Relaxed crystal structures

Ti3TaGa2N2 (P3m1), relaxed in r2SCAN:
{"group": "P3m1", "cell": {"a": 3.001, "c": 13.434}, "sites": [["Ti", "1a", 0, 0, 0], ["Ti", "1a", 0, 0, 0.3214], ["Ti", "1b", "1/3", "2/3", 0.4934], ["Ta", "1b", "1/3", "2/3", 0.8182], ["Ga", "1a", 0, 0, 0.6533], ["Ga", "1b", "1/3", "2/3", 0.1604], ["N", "1c", "2/3", "1/3", 0.407], ["N", "1c", "2/3", "1/3", 0.9164]]}
